Relaxed point defects in Lu2WO6 (P2/c)

Each is one defect in a periodic cell, named by the atoms that it adds and removes. Nearby atoms may have rearranged, and its site needn't be the most stable one. Unless it was free, the lattice is the bulk crystal's, which may come from another functional.

O in place of one W atom (Lu16O49W7, charge -3, atomic moments summing to 0.9 μB), loosely relaxed in r2SCAN:
72
Lattice="7.5362 -5.2583 -0.0022 7.5362 5.2583 -0.0022 -2.8454 0 10.8272" pbc="T T T"
O 6.363 -3.483 0.541
O 6.45 1.825 0.624
Lu 5.116 -1.679 0.811
O 2.404 0.159 0.755
O 9.96 0.156 0.754
Lu 5.081 3.576 0.849
O 10.547 -2.419 1.12
O 10.582 2.84 1.106
W 8.894 3.962 1.231
O 7.118 4.49 1.229
W 8.884 -1.311 1.268
O 7.119 -0.748 1.298
O 4.733 -0.22 2.379
O 12.251 -0.176 2.415
O 8.429 -2.754 2.529
O 8.515 2.531 2.486
Lu 3.076 1.242 2.641
Lu 6.78 -4.365 2.664
Lu 6.847 0.986 2.731
Lu 10.588 1.257 2.706
O 5.187 -2.731 2.904
O 5.214 2.54 2.915
O 1.392 -0.177 2.975
O 8.946 -0.187 3.004
O 10.623 -2.348 4.089
W 4.794 -1.288 4.16
O 6.553 -0.772 4.177
W 4.721 3.94 4.229
O 6.515 4.512 4.204
O 3.092 -2.38 4.272
O 3.86 0.26 4.533
Lu 8.571 -1.7 4.638
Lu 1.043 -1.554 4.663
O 11.235 0.201 4.667
O 7.013 -3.434 4.897
O 7.219 1.871 4.854
O 4.946 -1.803 5.946
O 4.891 3.382 5.945
O 1.694 -0.188 6.098
O 8.488 -0.112 6.127
O 6.985 -4.011 6.162
Lu 3.574 -3.524 6.262
Lu 3.386 1.392 6.321
O 5.737 -4.499 6.443
O 9.352 -2.557 6.401
O 5.653 0.706 6.645
W 7.385 1.295 6.623
O 9.084 2.413 6.572
O 10.882 0.185 7.817
O 6.973 2.705 7.876
Lu 9.094 -1.341 8.081
Lu 1.563 -1.127 8.06
O 3.393 0.131 8.055
Lu 5.446 4.302 8.143
O 7.1 -2.308 8.161
Lu 5.479 -0.984 8.195
O 3.809 -2.576 8.313
O 7.571 0.289 8.372
O 3.797 2.67 8.417
O -0.157 -0.063 8.582
O 5.083 -4.526 9.636
W 3.333 -3.991 9.56
O 1.712 -2.815 9.661
O 5.188 0.737 9.699
W 3.411 1.282 9.665
Lu 7.18 -3.629 9.814
O 1.735 2.399 9.765
O 9.794 -0.186 10.041
Lu 7.184 1.688 9.973
O 2.254 -0.13 10.145
O 5.802 3.402 10.311
O 5.716 -1.879 10.391

O in place of one W atom (Lu16O49W7, charge -5, atomic moments summing to 0.9 μB), loosely relaxed in r2SCAN:
72
Lattice="7.5362 -5.2583 -0.0022 7.5362 5.2583 -0.0022 -2.8454 0 10.8272" pbc="T T T"
O 6.313 -3.445 0.558
O 6.451 1.831 0.602
Lu 5.082 -1.671 0.828
O 2.367 0.189 0.752
O 9.926 0.201 0.753
Lu 5.08 3.578 0.852
O 10.555 -2.382 1.068
O 10.553 2.856 1.14
W 8.853 -1.286 1.253
O 7.08 -0.734 1.313
W 8.878 3.981 1.251
O 7.109 4.497 1.269
O 8.486 -2.781 2.384
O 4.691 -0.209 2.375
O 12.19 -0.182 2.407
O 8.478 2.513 2.513
Lu 3.06 1.27 2.635
Lu 6.772 -4.297 2.713
Lu 6.812 0.973 2.736
Lu 10.55 1.262 2.722
O 5.151 -2.719 2.9
O 5.155 2.511 2.88
O 1.445 -0.216 2.989
O 8.919 -0.216 2.996
O 10.589 -2.368 4.109
O 6.537 -0.783 4.148
O 6.47 4.433 4.087
W 4.768 -1.273 4.18
W 4.694 3.96 4.183
O 3.099 -2.359 4.267
O 7.283 -3.503 4.596
O 11.177 0.186 4.638
O 3.928 0.33 4.553
Lu 8.512 3.633 4.602
Lu 8.512 -1.807 4.667
O 7.19 1.828 4.845
O 1.989 -0.155 5.875
O 4.916 3.349 5.887
O 4.944 -1.735 5.963
O 8.417 -0.162 6.145
O 0.56 -0.07 6.177
Lu 3.756 -3.605 6.316
Lu 3.559 1.597 6.307
O 9.374 -2.556 6.456
O 9.064 2.444 6.523
W 7.43 1.309 6.642
O 5.448 -4.581 6.747
O 5.671 0.754 6.692
O 10.565 0.315 7.909
O 7.001 2.734 7.898
O 3.315 0.241 7.977
Lu 9.041 -1.337 8.122
Lu 1.562 -1.149 8.085
Lu 5.52 4.411 8.06
O 7.078 -2.264 8.192
Lu 5.448 -0.979 8.163
O 3.746 -2.487 8.369
O 7.573 0.33 8.395
O 3.8 2.758 8.426
O -0.094 -0.115 8.812
O 5.007 -4.509 9.629
W 3.267 -3.967 9.566
O 5.169 0.749 9.644
W 3.404 1.317 9.629
O 1.643 -2.764 9.689
Lu 7.118 -3.586 9.827
O 1.714 2.372 9.762
Lu 7.148 1.724 9.977
O 2.352 -0.165 10.126
O 9.733 -0.16 10.147
O 5.666 -1.83 10.374
O 5.771 3.396 10.358

Lu in place of one O atom (Lu17O47W8, charge +1), loosely relaxed in r2SCAN:
72
Lattice="7.5362 -5.2583 -0.0022 7.5362 5.2583 -0.0022 -2.8454 0 10.8272" pbc="T T T"
Lu 8.004 -3.941 0.38
O 6.016 -3.372 0.501
O 6.485 1.822 0.558
O 10.005 0.21 0.696
O 2.371 0.263 0.654
Lu 5.005 -1.518 0.808
Lu 5.199 3.674 0.886
O 7.172 -0.807 1.125
O 10.656 -2.36 1.182
W 8.957 -1.249 1.23
O 10.561 2.824 1.153
W 8.926 3.854 1.308
O 7.149 4.758 1.327
O 8.362 -2.941 2.341
O 12.245 -0.192 2.511
O 4.759 -0.142 2.468
O 8.396 2.464 2.506
Lu 6.819 0.9 2.702
Lu 3.09 1.246 2.685
Lu 10.588 1.24 2.716
O 5.098 -2.689 2.94
O 5.219 2.539 2.937
Lu 6.597 -4.271 2.983
O 1.581 -0.353 2.956
O 8.947 -0.238 2.973
W 4.763 -1.295 4.226
O 6.535 -0.795 4.191
W 4.747 3.91 4.21
O 3.085 -2.461 4.339
O 3.091 2.793 4.265
O 6.519 4.476 4.276
Lu 8.59 -1.679 4.563
Lu 8.56 3.544 4.587
O 3.663 0.133 4.667
O 11.204 0.113 4.686
O 7.221 -3.387 4.889
O 7.22 1.776 4.853
O 4.989 -1.866 5.974
O 4.947 3.371 5.976
O 8.591 -0.157 6.125
Lu 3.633 -3.611 6.24
O 1.011 -0.147 6.156
Lu 3.645 1.589 6.275
O 9.172 -2.845 6.511
O 9.098 2.418 6.546
O 5.665 -4.5 6.648
W 7.44 -3.976 6.636
O 5.682 0.651 6.622
W 7.412 1.248 6.617
O 6.99 2.678 7.841
O 7.155 -2.555 7.911
O 3.326 0.143 7.926
O 10.932 0.131 7.931
Lu 9.156 -1.226 8.034
Lu 5.432 4.235 8.031
Lu 1.603 -1.203 8.066
Lu 5.439 -1.073 8.162
O 3.72 -2.565 8.295
O 7.502 0.174 8.34
O 3.916 2.625 8.307
O -0.151 0.126 8.396
W 10.49 1.321 9.411
O 5.168 0.622 9.638
W 3.477 1.308 9.602
O 1.517 -2.573 9.724
O 1.951 2.649 9.706
Lu 0.173 1.63 9.899
Lu 7.129 1.68 9.955
O 9.536 -0.111 10.052
O 2.066 0.1 10.066
O 5.967 -2.141 10.238
O 5.784 3.521 10.3

Lu in place of one O atom (Lu17O47W8, charge +3), loosely relaxed in r2SCAN:
72
Lattice="7.5362 -5.2583 -0.0022 7.5362 5.2583 -0.0022 -2.8454 0 10.8272" pbc="T T T"
Lu 7.967 -4 0.248
O 6.025 -3.416 0.527
O 6.494 1.808 0.557
O 2.351 0.243 0.702
O 9.952 0.211 0.691
Lu 5.056 -1.534 0.82
Lu 5.228 3.665 0.877
O 7.217 -0.783 1.1
O 10.678 -2.336 1.169
W 8.993 -1.248 1.216
O 10.56 2.855 1.172
O 7.202 4.723 1.299
W 8.965 3.853 1.354
O 8.393 -2.943 2.228
O 12.266 -0.186 2.49
O 4.756 -0.145 2.459
O 8.426 2.451 2.483
Lu 6.779 0.914 2.706
Lu 10.62 1.238 2.737
Lu 3.103 1.267 2.704
O 5.095 -2.697 2.944
O 9.019 -0.349 2.937
O 5.212 2.539 2.932
Lu 6.604 -4.263 2.959
O 1.588 -0.362 2.967
W 4.763 -1.29 4.229
O 6.541 -0.796 4.168
W 4.751 3.918 4.212
O 3.079 -2.457 4.332
O 3.086 2.802 4.281
O 6.523 4.485 4.258
Lu 8.585 -1.671 4.613
Lu 8.556 3.553 4.623
O 3.658 0.133 4.666
O 11.212 0.125 4.673
O 7.232 1.779 4.842
O 7.225 -3.387 4.889
O 4.993 -1.863 5.97
O 4.951 3.383 5.97
O 8.589 -0.145 6.132
Lu 3.612 -3.602 6.237
O 0.972 -0.139 6.188
Lu 3.641 1.596 6.277
O 9.138 -2.86 6.534
O 5.665 -4.482 6.626
W 7.419 -3.962 6.646
O 5.676 0.665 6.608
W 7.406 1.26 6.614
O 9.088 2.432 6.558
O 6.979 2.693 7.848
O 3.315 0.142 7.933
O 10.897 0.137 7.915
O 7.144 -2.568 7.956
Lu 9.129 -1.224 8.045
Lu 5.415 4.238 8.015
Lu 1.583 -1.195 8.09
Lu 5.416 -1.047 8.121
O 3.724 -2.569 8.319
O 7.485 0.187 8.335
O 3.929 2.622 8.316
O -0.176 0.153 8.406
W 10.447 1.313 9.388
O 5.171 0.61 9.634
W 3.483 1.302 9.596
O 1.965 2.641 9.702
O 1.513 -2.574 9.752
Lu 0.224 1.61 9.944
Lu 7.101 1.711 9.915
O 9.517 -0.121 10.059
O 2.054 0.103 10.083
O 5.953 -2.16 10.304
O 5.787 3.535 10.342

Lu in place of one O atom (Lu17O47W8, charge +5), loosely relaxed in r2SCAN:
72
Lattice="7.5362 -5.2583 -0.0022 7.5362 5.2583 -0.0022 -2.8454 0 10.8272" pbc="T T T"
Lu 7.814 -4.213 0.105
O 5.923 -3.375 0.245
O 6.558 1.779 0.539
O 9.919 0.136 0.589
O 2.312 0.276 0.726
Lu 5.002 -1.515 0.798
Lu 5.28 3.637 0.933
O 7.17 -0.81 1.026
O 10.665 -2.332 1.149
O 10.49 2.834 1.142
W 8.932 -1.318 1.151
W 8.945 3.904 1.437
O 7.191 4.735 1.492
O 8.312 -3.038 2.059
O 4.765 -0.146 2.443
O 12.257 -0.186 2.501
O 8.41 2.463 2.539
Lu 6.793 0.868 2.665
Lu 10.586 1.202 2.703
Lu 3.117 1.273 2.679
O 5.106 -2.688 2.876
O 8.963 -0.402 2.859
O 5.234 2.528 2.934
Lu 6.627 -4.239 3.013
O 1.647 -0.351 3.026
W 4.784 -1.308 4.208
O 6.547 -0.778 4.194
W 4.729 3.911 4.187
O 3.078 -2.471 4.283
O 3.087 2.776 4.253
O 6.493 4.495 4.303
Lu 8.646 -1.608 4.647
Lu 8.57 3.597 4.643
O 3.713 0.126 4.658
O 11.093 0.063 4.655
O 7.242 -3.288 4.898
O 7.202 1.827 4.911
O 4.947 -1.861 5.978
O 4.928 3.34 5.958
Lu 3.6 -3.61 6.154
O 0.894 -0.089 6.199
O 8.497 -0.182 6.267
Lu 3.692 1.526 6.275
O 1.676 2.358 6.509
O 5.647 -4.433 6.57
W 7.383 -3.877 6.646
W 7.465 1.313 6.602
O 9.123 2.485 6.617
O 5.867 0.524 6.902
O 10.837 0.196 7.752
O 7.198 -2.442 7.923
O 3.303 0.079 7.933
O 6.933 2.707 7.869
Lu 5.359 4.252 7.92
Lu 9.359 -1.373 8.016
Lu 1.445 -1.069 8.09
Lu 5.264 -1.219 8.186
O 3.872 2.615 8.307
O -0.302 0.252 8.428
O 3.678 -2.732 8.466
O 8.354 0.553 8.721
W 10.047 1.312 9.27
O 5.165 0.57 9.558
W 3.463 1.279 9.603
O 1.336 -2.487 9.7
O 1.957 2.667 9.784
Lu 0.19 1.671 10.005
Lu 6.907 1.832 9.988
O 10.582 -0.267 10.062
O 2.015 0.129 10.069
O 5.86 -2.296 10.255
O 5.687 3.687 10.398

Lu in place of one O atom (Lu17O47W8, charge +2, atomic moments summing to 0.9 μB), loosely relaxed in r2SCAN:
72
Lattice="7.5362 -5.2583 -0.0022 7.5362 5.2583 -0.0022 -2.8454 0 10.8272" pbc="T T T"
Lu 7.977 -3.978 0.315
O 6.01 -3.392 0.51
O 6.492 1.815 0.558
O 9.988 0.215 0.692
O 2.363 0.262 0.675
Lu 5.027 -1.521 0.818
Lu 5.217 3.669 0.883
O 7.19 -0.8 1.119
O 10.672 -2.348 1.17
W 8.977 -1.24 1.217
O 10.565 2.833 1.16
W 8.948 3.849 1.336
O 7.169 4.748 1.309
O 8.373 -2.952 2.277
O 12.253 -0.192 2.503
O 4.753 -0.144 2.47
O 8.409 2.452 2.506
Lu 6.803 0.902 2.706
Lu 10.6 1.241 2.726
Lu 3.088 1.257 2.688
O 5.098 -2.696 2.947
O 5.216 2.536 2.937
Lu 6.599 -4.272 2.966
O 1.581 -0.359 2.963
O 8.977 -0.279 2.956
W 4.76 -1.292 4.226
O 6.534 -0.796 4.184
W 4.746 3.911 4.209
O 3.081 -2.458 4.338
O 3.086 2.797 4.273
O 6.518 4.482 4.269
Lu 8.588 -1.67 4.575
Lu 8.556 3.546 4.601
O 3.657 0.133 4.668
O 11.21 0.119 4.681
O 7.221 -3.386 4.892
O 7.223 1.776 4.853
O 4.989 -1.865 5.973
O 4.947 3.379 5.975
O 8.59 -0.155 6.126
Lu 3.619 -3.605 6.236
O 0.987 -0.14 6.173
Lu 3.647 1.591 6.276
O 9.149 -2.861 6.523
O 5.672 -4.487 6.631
W 7.43 -3.966 6.638
O 5.68 0.656 6.621
W 7.41 1.253 6.619
O 9.092 2.426 6.553
O 6.986 2.687 7.844
O 7.157 -2.564 7.932
O 3.322 0.141 7.929
O 10.919 0.136 7.922
Lu 9.148 -1.22 8.037
Lu 5.424 4.236 8.028
Lu 1.596 -1.198 8.079
Lu 5.426 -1.065 8.146
O 3.721 -2.57 8.305
O 7.496 0.179 8.338
O 3.928 2.621 8.312
O -0.155 0.153 8.392
W 10.465 1.319 9.401
O 5.171 0.614 9.637
W 3.482 1.305 9.6
O 1.515 -2.569 9.736
O 1.963 2.645 9.7
Lu 0.202 1.628 9.936
Lu 7.119 1.694 9.939
O 9.531 -0.12 10.052
O 2.062 0.104 10.074
O 5.956 -2.165 10.265
O 5.791 3.532 10.319

Lu in place of one O atom (Lu17O47W8, charge +4, atomic moments summing to 0.9 μB), loosely relaxed in r2SCAN:
72
Lattice="7.5362 -5.2583 -0.0022 7.5362 5.2583 -0.0022 -2.8454 0 10.8272" pbc="T T T"
O 6.078 -3.383 0.254
O 6.568 1.761 0.526
O 9.874 0.1 0.629
O 2.212 0.327 0.734
Lu 5.038 -1.558 0.83
Lu 5.257 3.593 0.905
O 10.687 -2.351 1.124
O 7.146 -0.842 1.076
W 8.892 -1.391 1.164
O 10.46 2.851 1.189
O 7.169 4.737 1.44
W 8.947 3.931 1.473
O 8.485 -2.807 2.44
O 4.738 -0.156 2.446
O 12.265 -0.189 2.467
O 8.352 2.528 2.563
Lu 6.823 0.853 2.675
Lu 10.577 1.178 2.71
Lu 3.112 1.306 2.692
Lu 6.706 -4.195 2.927
O 5.13 -2.697 2.875
O 8.911 -0.26 2.884
O 5.245 2.521 2.927
O 1.611 -0.307 3.044
W 4.774 3.936 4.134
W 4.764 -1.307 4.204
O 6.523 -0.784 4.209
O 6.528 4.542 4.249
O 3.073 -2.467 4.267
O 3.133 2.8 4.277
Lu 8.66 -1.621 4.565
O 3.702 0.136 4.668
O 11.146 0.075 4.653
Lu 8.557 3.592 4.669
O 7.258 -3.293 4.897
O 7.232 1.797 4.923
O 5.018 3.301 5.889
O 4.922 -1.866 5.974
Lu 3.594 -3.621 6.182
O 8.612 -0.17 6.233
O 0.876 -0.095 6.239
Lu 3.687 1.568 6.263
O 5.676 -4.411 6.527
O 9.207 -2.868 6.535
W 7.409 -3.845 6.647
W 7.513 1.271 6.625
O 9.118 2.508 6.579
O 5.897 0.498 6.894
Lu 5.437 4.206 7.768
O 3.272 0.133 7.904
O 11.052 0.215 7.879
O 6.971 2.683 7.874
O 7.166 -2.433 7.958
Lu 9.419 -1.289 8.065
Lu 1.46 -1.091 8.128
Lu 5.239 -1.219 8.156
O 3.92 2.629 8.304
O 3.516 -2.567 8.36
O -0.34 0.243 8.457
O 8.322 0.582 8.64
W 10.039 1.416 9.317
O 5.149 0.518 9.554
W 3.448 1.269 9.584
O 1.944 2.589 9.728
O 1.28 -2.438 9.822
Lu 0.132 1.679 10.024
Lu 6.889 1.789 9.99
O 10.3 -0.311 10.099
O 2.036 0.094 10.088
O 5.769 -2.42 10.358
O 5.678 3.669 10.399
Lu 4.858 -4.654 10.518

Lu in place of one O atom (Lu17O47W8, charge +6, atomic moments summing to 0.9 μB), loosely relaxed in r2SCAN:
72
Lattice="7.5362 -5.2583 -0.0022 7.5362 5.2583 -0.0022 -2.8454 0 10.8272" pbc="T T T"
Lu 7.852 -3.979 0.333
O 5.742 -3.67 0.294
O 6.534 1.783 0.575
O 9.95 0.185 0.682
O 2.237 0.273 0.66
Lu 5.028 -1.544 0.806
O 7.174 -0.847 1.044
Lu 5.237 3.601 1.035
O 10.607 -2.339 1.186
W 8.971 -1.249 1.228
O 10.519 2.875 1.151
W 8.901 3.872 1.355
O 7.137 4.718 1.353
O 8.312 -2.945 2.251
O 4.73 -0.164 2.413
O 12.235 -0.196 2.547
O 8.401 2.463 2.496
Lu 6.763 0.876 2.655
Lu 3.07 1.244 2.703
Lu 10.601 1.239 2.715
O 5.124 -2.701 2.87
O 8.948 -0.342 2.915
O 5.18 2.515 2.943
O 1.537 -0.326 2.967
Lu 6.597 -4.322 3.066
W 4.774 -1.299 4.184
O 6.532 -0.765 4.176
O 3.08 -2.448 4.272
O 3.056 2.778 4.272
W 4.677 3.896 4.251
O 6.464 4.447 4.318
Lu 8.558 -1.678 4.619
O 3.688 0.127 4.637
Lu 8.55 3.602 4.575
O 11.095 0.076 4.694
O 7.129 1.842 4.798
O 7.129 -3.332 4.937
O 4.952 -1.844 5.956
O 4.922 3.331 6.002
Lu 3.61 -3.56 6.128
O 0.875 -0.126 6.15
O 8.388 -0.202 6.33
Lu 3.674 1.519 6.275
W 7.385 1.327 6.477
O 1.619 2.31 6.464
O 9.064 2.425 6.522
O 5.595 -4.461 6.69
W 7.351 -3.944 6.669
O 5.802 0.527 6.848
O 10.655 0.182 7.666
O 3.324 0.122 7.945
O 6.969 2.587 7.885
O 7.184 -2.482 7.954
Lu 9.276 -1.47 7.975
Lu 1.543 -1.097 8.013
Lu 5.424 4.206 8.044
Lu 5.253 -1.189 8.176
O 3.528 -2.596 8.294
O 3.811 2.643 8.301
O -0.193 0.197 8.407
O 8.58 0.37 9.111
W 10.13 1.371 9.262
O 11.701 0.228 9.455
O 5.185 0.602 9.574
W 3.489 1.319 9.631
O 1.405 -2.444 9.678
O 1.965 2.791 9.855
Lu 0.206 1.661 9.977
Lu 7.015 1.77 10.013
O 2.044 0.178 10.079
O 5.877 -2.215 10.286
O 5.704 3.474 10.382

Lu in place of one W atom (Lu17O48W7, charge -3), loosely relaxed in r2SCAN:
72
Lattice="7.5362 -5.2583 -0.0022 7.5362 5.2583 -0.0022 -2.8454 0 10.8272" pbc="T T T"
O 6.356 -3.439 0.554
O 6.425 1.821 0.564
O 2.424 0.163 0.743
O 9.993 0.176 0.73
Lu 5.084 -1.666 0.829
Lu 5.099 3.586 0.854
O 10.589 -2.397 1.073
O 10.565 2.846 1.12
W 8.885 -1.28 1.209
W 8.882 3.97 1.241
O 7.112 -0.741 1.254
O 7.127 4.501 1.26
O 8.53 -2.756 2.357
O 4.723 -0.187 2.402
O 12.253 -0.184 2.444
O 8.497 2.508 2.468
Lu 6.825 -4.261 2.732
Lu 6.834 0.979 2.696
Lu 3.072 1.252 2.651
Lu 10.593 1.259 2.702
O 5.145 -2.706 2.894
O 8.932 -0.18 2.94
O 5.211 2.539 2.912
O 1.442 -0.215 2.974
W 4.796 -1.289 4.182
O 6.529 -0.708 4.156
O 3.104 2.838 4.173
W 4.755 3.961 4.196
O 6.524 4.504 4.213
O 3.11 -2.423 4.306
Lu 8.579 -1.692 4.545
O 7.285 -3.343 4.578
O 11.161 0.135 4.641
O 3.752 0.189 4.605
Lu 8.594 3.612 4.613
O 7.229 1.844 4.852
O 4.931 3.345 5.921
O 5.008 -1.82 5.951
O 1.329 -0.263 6.146
O 8.427 -0.195 6.151
Lu 3.695 -3.626 6.288
Lu 3.572 1.611 6.262
O 9.262 -2.644 6.455
Lu 7.446 -3.979 6.583
O 5.665 0.736 6.648
W 7.428 1.285 6.625
O 9.106 2.335 6.569
O 5.468 -4.645 6.688
O 3.323 0.203 7.913
O 10.675 0.236 7.901
O 7.007 2.719 7.888
O 7.065 -2.397 8.079
Lu 9.083 -1.299 8.125
Lu 1.612 -1.229 8.077
Lu 5.446 -0.975 8.144
Lu 5.424 4.324 8.107
O 3.759 -2.524 8.354
O 7.518 0.251 8.396
O 3.77 2.72 8.372
O -0.081 0.032 8.538
O 5.052 -4.519 9.632
W 3.3 -3.981 9.585
O 5.141 0.742 9.632
W 3.375 1.286 9.601
O 1.659 -2.83 9.705
O 1.7 2.377 9.723
Lu 7.135 -3.607 9.915
Lu 7.145 1.696 9.97
O 2.305 -0.177 10.088
O 9.77 -0.181 10.122
O 5.755 -1.827 10.31
O 5.8 3.419 10.316

Lu in place of one W atom (Lu17O48W7, charge -2, atomic moments summing to 0.9 μB), relaxed in r2SCAN:
72
Lattice="7.5362 -5.2583 -0.0022 7.5362 5.2583 -0.0022 -2.8454 0 10.8272" pbc="T T T"
O 6.364 -3.444 0.547
O 6.413 1.815 0.561
O 2.421 0.165 0.734
O 9.998 0.171 0.736
Lu 5.086 -1.666 0.834
Lu 5.091 3.583 0.85
O 10.578 -2.404 1.079
O 10.565 2.846 1.121
W 8.885 -1.276 1.214
W 8.884 3.97 1.238
O 7.124 4.497 1.249
O 7.115 -0.737 1.252
O 8.522 -2.743 2.383
O 4.722 -0.188 2.412
O 12.26 -0.189 2.45
O 8.495 2.512 2.468
Lu 6.829 -4.273 2.709
Lu 6.834 0.976 2.698
Lu 3.07 1.25 2.658
Lu 10.604 1.263 2.703
O 5.156 -2.71 2.903
O 8.942 -0.173 2.948
O 5.218 2.542 2.915
O 1.432 -0.21 2.966
W 4.797 -1.289 4.182
O 6.533 -0.714 4.165
O 3.116 2.847 4.183
W 4.769 3.959 4.191
O 6.532 4.516 4.221
O 3.109 -2.424 4.307
Lu 8.593 -1.672 4.545
O 7.275 -3.338 4.594
O 3.739 0.181 4.616
Lu 8.591 3.6 4.597
O 11.208 0.156 4.669
O 7.227 1.843 4.856
O 4.944 3.371 5.937
O 5.008 -1.835 5.951
O 1.303 -0.264 6.147
O 8.451 -0.178 6.151
Lu 3.655 -3.597 6.291
Lu 3.591 1.622 6.261
O 9.258 -2.654 6.449
Lu 7.483 -3.967 6.573
O 5.667 0.735 6.645
W 7.423 1.285 6.627
O 9.108 2.353 6.562
O 5.497 -4.65 6.706
O 3.314 0.2 7.904
O 10.691 0.228 7.889
O 7.015 2.72 7.89
O 7.051 -2.413 8.058
Lu 9.085 -1.296 8.122
Lu 1.624 -1.239 8.08
Lu 5.435 -0.973 8.144
Lu 5.396 4.267 8.14
O 3.753 -2.528 8.345
O 7.512 0.241 8.39
O 3.759 2.712 8.371
O -0.1 0.055 8.494
O 5.056 -4.525 9.61
W 3.3 -3.985 9.584
O 5.129 0.743 9.63
W 3.36 1.277 9.604
O 1.661 -2.833 9.701
O 1.686 2.376 9.715
Lu 7.12 -3.583 9.928
Lu 7.148 1.681 9.975
O 2.275 -0.18 10.08
O 9.77 -0.182 10.11
O 5.758 -1.824 10.311
O 5.807 3.415 10.308

W in place of one O atom (Lu16O47W9, charge +2), loosely relaxed in r2SCAN:
72
Lattice="7.5362 -5.2583 -0.0022 7.5362 5.2583 -0.0022 -2.8454 0 10.8272" pbc="T T T"
W 8.01 -4.23 0.449
O 6.478 1.823 0.546
O 6.24 -3.298 0.56
O 9.895 0.15 0.664
O 2.422 0.343 0.676
Lu 5.007 -1.536 0.83
Lu 5.132 3.623 0.883
W 8.904 -1.34 1.144
O 7.151 -0.788 1.115
O 10.511 2.855 1.118
O 10.614 -2.358 1.165
W 8.904 3.983 1.316
O 7.028 4.694 1.267
O 8.335 -3.011 2.173
O 4.741 -0.15 2.46
O 12.191 -0.19 2.49
O 8.387 2.485 2.501
Lu 6.824 0.916 2.694
Lu 10.511 1.243 2.701
Lu 3.118 1.271 2.709
Lu 6.578 -4.27 2.924
O 5.071 -2.695 2.919
O 8.945 -0.347 2.915
O 5.179 2.529 2.937
O 1.53 -0.296 2.963
W 4.751 -1.299 4.217
O 6.528 -0.801 4.185
W 4.721 3.932 4.202
O 6.497 4.48 4.235
O 3.074 -2.455 4.331
O 3.061 2.806 4.279
Lu 8.594 -1.612 4.633
Lu 8.545 3.537 4.575
O 3.672 0.142 4.664
O 11.17 0.124 4.685
O 7.285 -3.389 4.845
O 7.257 1.749 4.878
O 4.976 -1.86 5.97
O 4.948 3.388 5.964
O 1.026 -0.153 6.146
O 8.651 -0.142 6.183
Lu 3.636 -3.61 6.262
Lu 3.663 1.595 6.281
O 5.713 -4.484 6.586
W 7.476 -3.969 6.604
O 9.168 -2.853 6.551
O 5.713 0.675 6.648
O 9.117 2.419 6.571
W 7.452 1.259 6.659
O 7.135 -2.54 7.885
O 3.333 0.141 7.907
O 7.021 2.697 7.883
O 11.023 0.148 8
Lu 5.46 4.253 8.023
Lu 1.638 -1.231 8.098
Lu 9.227 -1.209 8.087
Lu 5.423 -1.046 8.12
O 3.761 -2.574 8.335
O -0.089 0.156 8.336
O 3.882 2.651 8.323
O 7.546 0.196 8.378
W 3.153 -3.942 9.56
O 5.16 0.651 9.616
W 3.446 1.3 9.601
O 1.888 2.609 9.716
O 1.602 -2.691 9.754
Lu 0.051 1.655 9.861
Lu 7.105 1.722 9.965
O 9.625 -0.083 10.088
O 2.098 0.038 10.065
O 5.843 -2.214 10.259
O 5.779 3.697 10.27

W in place of one O atom (Lu16O47W9, charge +4), loosely relaxed in r2SCAN:
72
Lattice="7.5362 -5.2583 -0.0022 7.5362 5.2583 -0.0022 -2.8454 0 10.8272" pbc="T T T"
W 8.039 -4.313 0.508
O 9.88 0.125 0.53
O 6.231 -3.394 0.561
O 6.496 1.847 0.553
O 2.42 0.313 0.651
Lu 5.048 -1.546 0.829
Lu 5.141 3.653 0.892
W 8.965 -1.279 1.126
O 7.196 -0.804 1.087
O 10.525 2.817 1.077
O 10.627 -2.351 1.185
W 8.938 3.909 1.331
O 7.048 4.757 1.338
O 8.297 -3.197 2.067
O 4.746 -0.146 2.436
O 12.172 -0.179 2.497
O 8.429 2.411 2.497
Lu 6.756 0.955 2.693
Lu 3.129 1.263 2.716
Lu 10.532 1.274 2.739
O 5.035 -2.677 2.9
O 9.069 -0.536 2.858
O 1.601 -0.372 2.933
O 5.169 2.537 2.93
Lu 6.485 -4.248 3.019
O 6.544 -0.791 4.148
W 4.758 -1.281 4.223
W 4.694 3.922 4.214
O 6.477 4.473 4.246
O 3.079 -2.449 4.343
O 3.051 2.786 4.289
Lu 8.544 3.559 4.601
Lu 8.601 -1.601 4.701
O 3.681 0.146 4.659
O 11.144 0.121 4.688
O 7.274 -3.347 4.863
O 7.257 1.769 4.858
O 4.994 -1.851 5.963
O 4.926 3.388 5.966
O 1.018 -0.102 6.158
O 8.67 -0.087 6.186
Lu 3.618 -3.597 6.259
Lu 3.633 1.599 6.287
O 5.694 -4.469 6.568
W 7.446 -3.939 6.631
O 9.148 -2.817 6.57
O 5.706 0.695 6.616
W 7.444 1.29 6.637
O 9.108 2.464 6.575
O 7.126 -2.534 7.939
O 3.341 0.141 7.918
O 7.008 2.723 7.867
O 11.005 0.174 8.012
Lu 5.434 4.261 7.986
Lu 1.62 -1.179 8.088
Lu 9.197 -1.182 8.093
Lu 5.426 -0.996 8.064
O -0.138 0.165 8.347
O 3.902 2.646 8.326
O 3.793 -2.583 8.353
O 7.517 0.217 8.357
W 3.116 -3.907 9.538
O 5.168 0.641 9.62
W 3.468 1.317 9.607
O 1.616 -2.658 9.735
O 1.928 2.658 9.729
Lu 0.16 1.623 9.885
Lu 7.091 1.772 9.895
O 9.6 -0.042 10.078
O 2.08 0.082 10.073
O 5.738 3.736 10.288
O 5.831 -2.509 10.401
